Relaxed structures from a DFT study of the reaction SiHCl3(g) → SiHCl2* + Cl* (dissociative adsorption; SiHCl2 goes to the P atom and Cl to the Si atom) at the two atoms of one dimer (bare Si and bare P) on otherwise H-covered Si(001)-2×1

They can include metastable forms and reference structures, such as a clean host or a free molecule. Learned potentials proposed many of the starting structures, and made any amorphous part.

A slab (Cl3H47PSi112, net moment 1 μB), relaxed in r2SCAN+rVV10 with the first 64 atoms held:
163
Lattice="15.3748 0 0 0 15.3748 0 0 0 27.5" pbc="T T F"
H 1.922 0.789 6
H 5.766 0.789 6
H 9.609 0.789 6
H 13.453 0.789 6
H 1.922 3.055 6
H 5.766 3.055 6
H 9.609 3.055 6
H 13.453 3.055 6
H 1.922 4.633 6
H 5.766 4.633 6
H 9.609 4.633 6
H 13.453 4.633 6
H 1.922 6.899 6
H 5.766 6.899 6
H 9.609 6.899 6
H 13.453 6.899 6
H 1.922 8.476 6
H 5.766 8.476 6
H 9.609 8.476 6
H 13.453 8.476 6
H 1.922 10.742 6
H 5.766 10.742 6
H 9.609 10.742 6
H 13.453 10.742 6
H 1.922 12.32 6
H 5.766 12.32 6
H 9.609 12.32 6
H 13.453 12.32 6
H 1.922 14.586 6
H 5.766 14.586 6
H 9.609 14.586 6
H 13.453 14.586 6
Si 1.922 1.922 6.968
Si 5.766 1.922 6.968
Si 9.609 1.922 6.968
Si 13.453 1.922 6.968
Si 1.922 5.766 6.968
Si 5.766 5.766 6.968
Si 9.609 5.766 6.968
Si 13.453 5.766 6.968
Si 1.922 9.609 6.968
Si 5.766 9.609 6.968
Si 9.609 9.609 6.968
Si 13.453 9.609 6.968
Si 1.922 13.453 6.968
Si 5.766 13.453 6.968
Si 9.609 13.453 6.968
Si 13.453 13.453 6.968
Si 0 1.922 8.327
Si 3.844 1.922 8.327
Si 7.687 1.922 8.327
Si 11.531 1.922 8.327
Si 0 5.766 8.327
Si 3.844 5.766 8.327
Si 7.687 5.766 8.327
Si 11.531 5.766 8.327
Si 0 9.609 8.327
Si 3.844 9.609 8.327
Si 7.687 9.609 8.327
Si 11.531 9.609 8.327
Si 0 13.453 8.327
Si 3.844 13.453 8.327
Si 7.687 13.453 8.327
Si 11.531 13.453 8.327
Si 3.879 0 9.686
Si 7.658 0 9.687
Si 11.565 0 9.685
Si 15.342 0 9.685
Si 3.877 3.844 9.686
Si 7.652 3.841 9.68
Si 11.569 3.842 9.681
Si 15.338 3.846 9.689
Si 3.875 7.687 9.685
Si 7.648 7.687 9.677
Si 11.563 7.687 9.682
Si 15.345 7.687 9.682
Si 3.877 11.53 9.686
Si 7.652 11.533 9.681
Si 11.569 11.532 9.681
Si 15.338 11.529 9.689
Si 9.611 3.828 10.942
Si 9.6 7.688 10.944
Si 9.611 11.545 10.944
Si 1.923 0 10.96
Si 9.613 -0.001 10.965
Si 1.92 3.844 10.959
Si 1.921 7.688 10.961
Si 1.921 11.53 10.959
Si 5.769 0 11.13
Si 13.453 -0.001 11.128
Si 5.769 3.843 11.129
Si 13.447 3.852 11.138
Si 5.766 7.687 11.125
Si 13.457 7.688 11.12
Si 5.769 11.531 11.129
Si 13.447 11.522 11.139
Si 9.6 5.756 12.238
Si 9.603 9.618 12.24
Si 1.923 1.923 12.275
Si 9.613 1.923 12.277
Si 1.92 5.765 12.277
Si 1.919 9.61 12.278
Si 1.923 13.452 12.275
Si 9.614 13.451 12.278
Si 5.77 1.923 12.534
Si 13.454 1.924 12.529
Si 5.771 5.769 12.529
Si 13.444 5.786 12.541
Si 5.771 9.605 12.528
Si 13.444 9.59 12.543
Si 5.77 13.452 12.533
Si 13.453 13.45 12.531
Si 11.378 5.837 13.743
Si 11.381 9.54 13.747
Si 0.11 1.923 13.769
Si 3.735 1.923 13.77
Si 7.804 1.924 13.774
Si 11.426 1.942 13.771
Si 0.108 5.77 13.777
Si 3.739 5.763 13.766
Si 7.813 5.752 13.757
Si 0.108 9.606 13.779
Si 3.739 9.612 13.765
Si 7.813 9.622 13.756
Si 11.425 13.432 13.775
Si 0.111 13.451 13.77
Si 3.736 13.452 13.769
Si 7.804 13.451 13.773
Si 8.555 7.687 14.865
Si 0.718 0 14.988
Si 3.127 0 14.988
Si 8.413 0 14.989
Si 10.821 0.001 14.988
Si 0.715 3.845 14.993
Si 3.125 3.845 14.99
Si 8.42 3.845 14.995
Si 10.828 3.888 14.985
Si 0.746 7.688 14.987
Si 3.147 7.687 14.982
P 10.866 7.688 15.021
Si 0.717 11.531 14.994
Si 3.127 11.53 14.989
Si 8.417 11.53 14.993
Si 10.824 11.485 14.99
H 0.183 0 16.382
H 3.662 0 16.382
H 7.879 0 16.383
H 11.353 0.003 16.382
H 0.178 3.843 16.387
H 3.661 3.847 16.384
H 7.88 3.859 16.386
H 11.374 3.878 16.373
H 13.263 6.336 16.41
H 0.256 7.689 16.394
H 3.68 7.687 16.376
H 0.184 11.534 16.388
H 3.664 11.529 16.382
H 7.874 11.516 16.383
H 11.361 11.49 16.382
Cl 13.194 8.918 17.731
Si 13.102 6.886 17.761
Cl 11.337 6.287 18.566
Cl 14.616 6.178 18.924

A slab (Cl3H47PSi112, net moment 1 μB), relaxed in r2SCAN+rVV10 with the first 64 atoms held:
163
Lattice="15.3748 0 0 0 15.3748 0 0 0 27.5" pbc="T T F"
H 1.922 0.789 6
H 5.766 0.789 6
H 9.609 0.789 6
H 13.453 0.789 6
H 1.922 3.055 6
H 5.766 3.055 6
H 9.609 3.055 6
H 13.453 3.055 6
H 1.922 4.633 6
H 5.766 4.633 6
H 9.609 4.633 6
H 13.453 4.633 6
H 1.922 6.899 6
H 5.766 6.899 6
H 9.609 6.899 6
H 13.453 6.899 6
H 1.922 8.476 6
H 5.766 8.476 6
H 9.609 8.476 6
H 13.453 8.476 6
H 1.922 10.742 6
H 5.766 10.742 6
H 9.609 10.742 6
H 13.453 10.742 6
H 1.922 12.32 6
H 5.766 12.32 6
H 9.609 12.32 6
H 13.453 12.32 6
H 1.922 14.586 6
H 5.766 14.586 6
H 9.609 14.586 6
H 13.453 14.586 6
Si 1.922 1.922 6.968
Si 5.766 1.922 6.968
Si 9.609 1.922 6.968
Si 13.453 1.922 6.968
Si 1.922 5.766 6.968
Si 5.766 5.766 6.968
Si 9.609 5.766 6.968
Si 13.453 5.766 6.968
Si 1.922 9.609 6.968
Si 5.766 9.609 6.968
Si 9.609 9.609 6.968
Si 13.453 9.609 6.968
Si 1.922 13.453 6.968
Si 5.766 13.453 6.968
Si 9.609 13.453 6.968
Si 13.453 13.453 6.968
Si 0 1.922 8.327
Si 3.844 1.922 8.327
Si 7.687 1.922 8.327
Si 11.531 1.922 8.327
Si 0 5.766 8.327
Si 3.844 5.766 8.327
Si 7.687 5.766 8.327
Si 11.531 5.766 8.327
Si 0 9.609 8.327
Si 3.844 9.609 8.327
Si 7.687 9.609 8.327
Si 11.531 9.609 8.327
Si 0 13.453 8.327
Si 3.844 13.453 8.327
Si 7.687 13.453 8.327
Si 11.531 13.453 8.327
Si 3.879 0 9.685
Si 7.658 0 9.687
Si 11.566 0 9.684
Si 15.343 0 9.685
Si 3.877 3.845 9.686
Si 7.651 3.842 9.682
Si 11.568 3.842 9.68
Si 15.338 3.846 9.688
Si 3.875 7.688 9.686
Si 7.647 7.688 9.677
Si 11.562 7.688 9.682
Si 15.345 7.688 9.681
Si 3.877 11.529 9.687
Si 7.651 11.533 9.682
Si 11.569 11.532 9.68
Si 15.34 11.528 9.689
Si 9.611 3.829 10.943
Si 9.599 7.689 10.943
Si 9.612 11.548 10.942
Si 1.924 -0.001 10.959
Si 9.615 0.003 10.962
Si 1.92 3.843 10.959
Si 1.921 7.688 10.962
Si 1.922 11.528 10.962
Si 5.768 0.001 11.129
Si 13.453 0 11.127
Si 5.767 3.845 11.132
Si 13.445 3.85 11.135
Si 5.765 7.689 11.127
Si 13.457 7.687 11.118
Si 5.767 11.528 11.134
Si 13.447 11.524 11.135
Si 9.603 5.758 12.238
Si 9.602 9.621 12.24
Si 1.923 1.921 12.275
Si 9.614 1.924 12.279
Si 1.918 5.764 12.276
Si 1.923 9.607 12.282
Si 1.925 13.451 12.276
Si 9.618 13.455 12.274
Si 5.769 1.923 12.534
Si 13.453 1.924 12.53
Si 5.766 5.773 12.533
Si 13.442 5.783 12.536
Si 5.768 9.601 12.539
Si 13.443 9.592 12.536
Si 5.769 13.452 12.531
Si 13.455 13.451 12.529
Si 11.382 5.838 13.744
Si 11.383 9.536 13.744
Si 0.11 1.921 13.768
Si 3.735 1.921 13.77
Si 7.803 1.925 13.774
Si 11.426 1.943 13.775
Si 7.813 5.749 13.753
Si 0.102 5.766 13.77
Si 3.731 5.765 13.771
Si 0.104 9.606 13.772
Si 3.735 9.603 13.783
Si 7.816 9.625 13.76
Si 11.428 13.435 13.772
Si 0.112 13.451 13.768
Si 3.736 13.45 13.772
Si 7.806 13.456 13.764
Si 8.583 7.683 14.839
Si 0.718 -0.001 14.988
Si 3.126 -0.001 14.989
Si 8.413 0 14.988
Si 10.822 0.001 14.988
Si 0.714 3.844 14.988
Si 3.123 3.843 14.989
Si 8.419 3.845 14.995
Si 10.826 3.893 14.986
Si 0.709 7.685 14.99
Si 3.113 7.68 14.996
P 10.896 7.687 15.04
Si 0.716 11.529 14.99
Si 3.125 11.53 14.995
Si 8.423 11.541 14.986
Si 10.829 11.485 14.982
H 0.181 -0.001 16.381
H 3.661 0.001 16.383
H 11.352 0 16.383
H 0.179 3.841 16.381
H 3.658 3.845 16.383
H 7.874 3.859 16.385
H 11.365 3.896 16.378
H 0.174 7.683 16.384
H 3.624 7.662 16.396
H 0.179 11.532 16.383
H 3.657 11.534 16.39
H 11.362 11.483 16.377
H 7.886 11.561 16.378
H 7.877 15.369 16.381
Cl 6.086 9.085 17.312
H 8.971 9.328 17.407
Si 7.881 8.797 18.233
Cl 8.164 6.813 18.563
Cl 7.857 9.78 20.011

A slab (Cl3H47PSi112, net moment 1 μB), relaxed in r2SCAN+rVV10 with the first 64 atoms held:
163
Lattice="15.3748 0 0 0 15.3748 0 0 0 27.5" pbc="T T F"
H 1.922 0.789 6
H 5.766 0.789 6
H 9.609 0.789 6
H 13.453 0.789 6
H 1.922 3.055 6
H 5.766 3.055 6
H 9.609 3.055 6
H 13.453 3.055 6
H 1.922 4.633 6
H 5.766 4.633 6
H 9.609 4.633 6
H 13.453 4.633 6
H 1.922 6.899 6
H 5.766 6.899 6
H 9.609 6.899 6
H 13.453 6.899 6
H 1.922 8.476 6
H 5.766 8.476 6
H 9.609 8.476 6
H 13.453 8.476 6
H 1.922 10.742 6
H 5.766 10.742 6
H 9.609 10.742 6
H 13.453 10.742 6
H 1.922 12.32 6
H 5.766 12.32 6
H 9.609 12.32 6
H 13.453 12.32 6
H 1.922 14.586 6
H 5.766 14.586 6
H 9.609 14.586 6
H 13.453 14.586 6
Si 1.922 1.922 6.968
Si 5.766 1.922 6.968
Si 9.609 1.922 6.968
Si 13.453 1.922 6.968
Si 1.922 5.766 6.968
Si 5.766 5.766 6.968
Si 9.609 5.766 6.968
Si 13.453 5.766 6.968
Si 1.922 9.609 6.968
Si 5.766 9.609 6.968
Si 9.609 9.609 6.968
Si 13.453 9.609 6.968
Si 1.922 13.453 6.968
Si 5.766 13.453 6.968
Si 9.609 13.453 6.968
Si 13.453 13.453 6.968
Si 0 1.922 8.327
Si 3.844 1.922 8.327
Si 7.687 1.922 8.327
Si 11.531 1.922 8.327
Si 0 5.766 8.327
Si 3.844 5.766 8.327
Si 7.687 5.766 8.327
Si 11.531 5.766 8.327
Si 0 9.609 8.327
Si 3.844 9.609 8.327
Si 7.687 9.609 8.327
Si 11.531 9.609 8.327
Si 0 13.453 8.327
Si 3.844 13.453 8.327
Si 7.687 13.453 8.327
Si 11.531 13.453 8.327
Si 3.878 0 9.685
Si 7.656 -0.001 9.686
Si 11.565 0 9.685
Si 15.343 0 9.684
Si 3.876 3.845 9.688
Si 7.652 3.843 9.682
Si 11.568 3.843 9.682
Si 15.338 3.847 9.689
Si 3.875 7.687 9.686
Si 7.649 7.687 9.678
Si 11.564 7.687 9.683
Si 15.345 7.687 9.682
Si 3.878 11.53 9.686
Si 7.651 11.533 9.68
Si 11.569 11.532 9.68
Si 15.339 11.529 9.688
Si 9.61 3.83 10.946
Si 9.602 7.684 10.945
Si 9.611 11.546 10.942
Si 1.923 0.001 10.959
Si 1.92 3.847 10.962
Si 1.921 7.687 10.961
Si 1.922 11.531 10.959
Si 9.611 15.372 10.96
Si 5.768 0 11.128
Si 13.453 0 11.126
Si 5.768 3.845 11.132
Si 13.447 3.853 11.139
Si 5.767 7.687 11.125
Si 13.457 7.685 11.121
Si 5.769 11.53 11.13
Si 13.447 11.524 11.136
Si 9.607 5.756 12.249
Si 9.602 9.617 12.235
Si 1.922 1.923 12.275
Si 9.609 1.92 12.272
Si 1.917 5.767 12.282
Si 1.922 9.61 12.275
Si 1.923 13.453 12.275
Si 9.614 13.451 12.277
Si 5.768 1.922 12.532
Si 13.453 1.924 12.527
Si 5.772 5.772 12.534
Si 13.444 5.785 12.547
Si 5.771 9.603 12.53
Si 13.447 9.59 12.536
Si 5.769 13.452 12.532
Si 13.454 13.451 12.529
Si 11.384 9.54 13.737
Si 0.109 1.924 13.769
Si 3.735 1.923 13.769
Si 7.801 1.923 13.771
Si 11.422 1.939 13.761
Si 0.106 5.773 13.786
Si 3.737 5.767 13.771
Si 7.816 5.753 13.764
Si 11.386 5.832 13.76
Si 0.11 9.607 13.771
Si 3.738 9.61 13.768
Si 7.816 9.62 13.754
Si 11.426 13.433 13.772
Si 0.11 13.453 13.768
Si 3.735 13.453 13.769
Si 7.803 13.452 13.772
Si 8.565 7.69 14.868
Si 0.717 0.001 14.988
Si 3.126 0.001 14.988
Si 8.412 0.001 14.988
Si 10.821 0.002 14.984
Si 0.717 3.844 14.994
Si 3.127 3.845 14.99
Si 8.418 3.84 14.995
Si 10.823 3.875 14.987
Si 0.732 7.695 14.998
Si 3.136 7.69 14.99
P 10.883 7.695 15.026
Si 0.716 11.53 14.988
Si 3.126 11.531 14.988
Si 8.418 11.53 14.989
Si 10.825 11.484 14.98
H 0.182 0 16.382
H 3.661 0.001 16.382
H 7.879 0 16.382
H 11.355 0.006 16.378
H 0.188 3.834 16.39
H 3.662 3.844 16.383
H 7.877 3.849 16.386
H 11.364 3.822 16.373
H 0.217 7.714 16.397
H 3.676 7.692 16.381
H 0.179 11.528 16.381
H 3.661 11.53 16.382
H 7.879 11.514 16.38
H 11.365 11.483 16.372
Cl 13.285 5.939 17.467
H 11.763 8.312 18.115
Cl 10.041 5.99 18.244
Si 11.836 6.908 18.521
Cl 12.31 6.808 20.496
